Relaxed surfaces of CoTiPt (P4/nmm)

Miller indices refer to the conventional cell with roughly a = 3.0 Å, c = 8.8 Å. A slab's termination, or an adsorbate's site, needn't be the most stable one. Unless it was free, the lattice is the bulk crystal's, which may come from another functional.

A (001) slab (4 Co, 4 Pt and 4 Ti atoms, net moment 6.5 μB), relaxed in r2SCAN:
12
Lattice="3.1793 0 0 0 3.1793 0 0 0 29.9582" pbc="T T F"
Pt 0.795 0.795 7.343
Ti 2.384 2.384 8.623
Co 0.795 0.795 10.085
Co 2.384 2.384 11.305
Ti 0.795 0.795 12.8
Pt 2.384 2.384 14.057
Pt 0.795 0.795 15.901
Ti 2.384 2.384 17.158
Co 0.795 0.795 18.653
Co 2.384 2.384 19.873
Ti 0.795 0.795 21.335
Pt 2.384 2.384 22.615

A (001) slab (16 Co, 16 Pt and 16 Ti atoms, net moment 21.9 μB), relaxed in r2SCAN:
48
Lattice="6.3586 0 0 -3.1793 6.3586 0 0 0 29.9582" pbc="T T F"
Pt 0.804 0.627 7.366
Pt 3.962 0.627 7.366
Pt 0.768 4.025 7.369
Pt 3.998 4.024 7.369
Ti -0.796 2.323 8.535
Ti 2.383 2.33 8.516
Ti 2.383 5.489 8.754
Ti -0.796 5.51 8.862
Co 0.753 0.848 10.079
Co 4.013 0.847 10.081
Co 0.837 3.791 10.087
Co 3.929 3.792 10.088
Co -0.797 2.336 11.314
Co 2.385 2.307 11.286
Co -0.796 5.579 11.261
Co 2.384 5.648 11.278
Ti 0.79 3.981 12.711
Ti 3.979 3.977 12.719
Ti 0.801 0.77 12.812
Ti 3.969 0.777 12.816
Pt -0.786 2.412 14.017
Pt 2.377 2.417 13.999
Pt 2.383 5.521 14.047
Pt -0.792 5.516 14.058
Pt 0.798 0.816 15.863
Pt 3.973 0.821 15.852
Pt 0.804 3.92 15.911
Pt 3.967 3.925 15.892
Ti -0.788 5.56 17.093
Ti 2.38 5.566 17.098
Ti -0.798 2.36 17.19
Ti 2.391 2.356 17.199
Co 0.797 0.689 18.632
Co 3.977 0.758 18.649
Co 0.796 4.03 18.624
Co 3.978 4.001 18.595
Co -0.748 2.545 19.821
Co 2.344 2.546 19.822
Co -0.832 5.49 19.829
Co 2.428 5.489 19.83
Ti 3.977 0.826 21.048
Ti 0.798 0.848 21.155
Ti 0.798 4.006 21.394
Ti 3.977 4.014 21.374
Pt -0.817 2.312 22.54
Pt 2.413 2.312 22.541
Pt -0.781 5.71 22.543
Pt 2.377 5.71 22.544
